Relaxed structures: TiRh

The outermost plane of Rh on both faces of a (001) film of TiRh was replaced by Ni, Ir or Au. The film has 16 atoms in its cell. They relaxed, at the in-plane lattice that an earlier step gave it.

A (001) film of TiRh, about 8 Å thick, relaxed in PBEsol:
16
Lattice="9.4056 -0.0029 0 -0.4709 2.9416 0 0 0 19.4089" pbc="T T F"
Ti 1.155 0.185 6.426
Rh 8.089 1.295 6.641
Rh 3.05 1.997 6.569
Ti 5.527 2.393 6.639
Ti 3.579 0.573 8.575
Rh 0.937 1.658 8.554
Ti 7.933 2.778 8.607
Rh 6.077 0.973 8.716
Rh 2.858 1.966 10.693
Ti 1.002 0.16 10.802
Ti 5.355 2.366 10.834
Rh 7.998 1.28 10.855
Ti 3.408 0.545 12.77
Rh 5.884 0.942 12.839
Rh 0.846 1.644 12.767
Ti 7.78 2.754 12.983

A (001) film of TiRh, about 8 Å thick, relaxed in r2SCAN:
16
Lattice="9.4056 -0.0029 0 -0.4709 2.9416 0 0 0 19.4089" pbc="T T F"
Ti 1.154 0.185 6.392
Rh 3.057 1.998 6.539
Rh 8.088 1.295 6.611
Ti 5.529 2.394 6.596
Rh 0.927 1.657 8.547
Ti 3.574 0.572 8.564
Ti 7.925 2.777 8.594
Rh 6.072 0.972 8.699
Rh 2.863 1.967 10.71
Ti 1.01 0.162 10.815
Ti 5.361 2.367 10.845
Rh 8.008 1.282 10.862
Ti 3.405 0.545 12.813
Rh 0.847 1.644 12.798
Rh 5.878 0.941 12.87
Ti 7.781 2.754 13.017

A (001) film of TiRh, about 8 Å thick, with Ni for the outermost Rh, relaxed in PBEsol:
16
Lattice="9.4056 -0.0029 0 -0.4709 2.9416 0 0 0 19.5567" pbc="T T F"
Ti 1.162 0.186 6.544
Ni 8.086 1.294 6.805
Ni 2.915 1.975 6.803
Ti 5.424 2.377 6.83
Ti 3.594 0.575 8.67
Rh 0.923 1.656 8.65
Ti 7.95 2.781 8.656
Rh 6.115 0.979 8.765
Rh 2.819 1.96 10.792
Ti 0.985 0.158 10.901
Rh 8.012 1.282 10.906
Ti 5.341 2.363 10.887
Ti 3.511 0.562 12.727
Ni 6.02 0.964 12.754
Ni 0.848 1.644 12.752
Ti 7.773 2.753 13.013

A (001) film of TiRh, about 8 Å thick, with Ni for the outermost Rh, relaxed in r2SCAN:
16
Lattice="9.4056 -0.0029 0 -0.4709 2.9416 0 0 0 19.5567" pbc="T T F"
Ti 1.173 0.188 6.501
Ni 8.089 1.295 6.774
Ni 2.918 1.976 6.774
Ti 5.423 2.376 6.795
Rh 0.913 1.655 8.638
Ti 7.95 2.781 8.634
Ti 3.592 0.575 8.659
Rh 6.115 0.979 8.75
Rh 2.819 1.96 10.807
Ti 0.985 0.158 10.922
Rh 8.021 1.284 10.919
Ti 5.343 2.364 10.898
Ti 3.512 0.562 12.762
Ni 6.017 0.963 12.783
Ni 0.846 1.644 12.782
Ti 7.762 2.751 13.055

A (001) film of TiRh, about 8 Å thick, with Ir for the outermost Rh, relaxed in PBEsol:
16
Lattice="9.4056 -0.0029 0 -0.4709 2.9416 0 0 0 19.5567" pbc="T T F"
Ti 1.116 0.179 6.463
Ir 3.036 1.994 6.621
Ir 8.069 1.292 6.704
Ti 5.554 2.398 6.685
Ti 3.584 0.574 8.624
Rh 0.923 1.656 8.617
Ti 7.921 2.776 8.701
Rh 6.075 0.972 8.802
Rh 2.86 1.966 10.755
Ti 1.014 0.162 10.856
Rh 8.012 1.282 10.94
Ti 5.351 2.365 10.933
Ti 3.38 0.541 12.872
Ir 5.899 0.944 12.936
Ir 0.866 1.647 12.853
Ti 7.818 2.76 13.094

A (001) film of TiRh, about 8 Å thick, with Ir for the outermost Rh, relaxed in r2SCAN:
16
Lattice="9.4056 -0.0029 0 -0.4709 2.9416 0 0 0 19.5567" pbc="T T F"
Ti 1.113 0.178 6.427
Ir 3.041 1.995 6.591
Ti 5.561 2.399 6.641
Ir 8.065 1.291 6.674
Ti 3.578 0.573 8.607
Rh 0.909 1.654 8.609
Ti 7.91 2.775 8.688
Rh 6.068 0.971 8.79
Rh 2.867 1.967 10.767
Ti 1.025 0.164 10.869
Rh 8.026 1.285 10.948
Ti 5.357 2.366 10.95
Ti 3.374 0.54 12.915
Ir 0.87 1.648 12.882
Ir 5.893 0.943 12.966
Ti 7.822 2.761 13.13

A (001) film of TiRh, about 8 Å thick, with Au for the outermost Rh, spin-polarized, relaxed in PBEsol:
16
Lattice="9.4056 -0.0029 0 -0.4709 2.9416 0 0 0 19.5567" pbc="T T F"
Ti 1.169 0.187 6.292
Au 3.108 2.006 6.375
Au 8.123 1.3 6.624
Ti 5.612 2.407 6.816
Rh 1.113 1.687 8.383
Ti 3.637 0.582 8.698
Rh 6.133 0.982 8.816
Ti 8.055 2.798 8.909
Ti 0.88 0.141 10.648
Rh 2.802 1.957 10.74
Ti 5.298 2.357 10.859
Rh 7.822 1.252 11.174
Ti 3.323 0.532 12.741
Au 0.811 1.638 12.933
Au 5.827 0.933 13.182
Ti 7.765 2.752 13.265

A (001) film of TiRh, about 8 Å thick, with Au for the outermost Rh, spin-polarized, relaxed in r2SCAN (doubtful):
16
Lattice="9.4056 -0.0029 0 -0.4709 2.9416 0 0 0 19.5567" pbc="T T F"
Ti 1.187 0.19 6.23
Au 3.133 2.01 6.318
Au 8.134 1.302 6.584
Ti 5.626 2.409 6.76
Rh 1.123 1.688 8.352
Ti 3.623 0.58 8.684
Rh 6.13 0.981 8.804
Ti 8.061 2.799 8.887
Ti 0.873 0.14 10.67
Rh 2.804 1.957 10.753
Ti 5.311 2.359 10.872
Rh 7.812 1.25 11.205
Ti 3.308 0.53 12.797
Au 0.8 1.637 12.972
Au 5.802 0.929 13.238
Ti 7.748 2.749 13.326
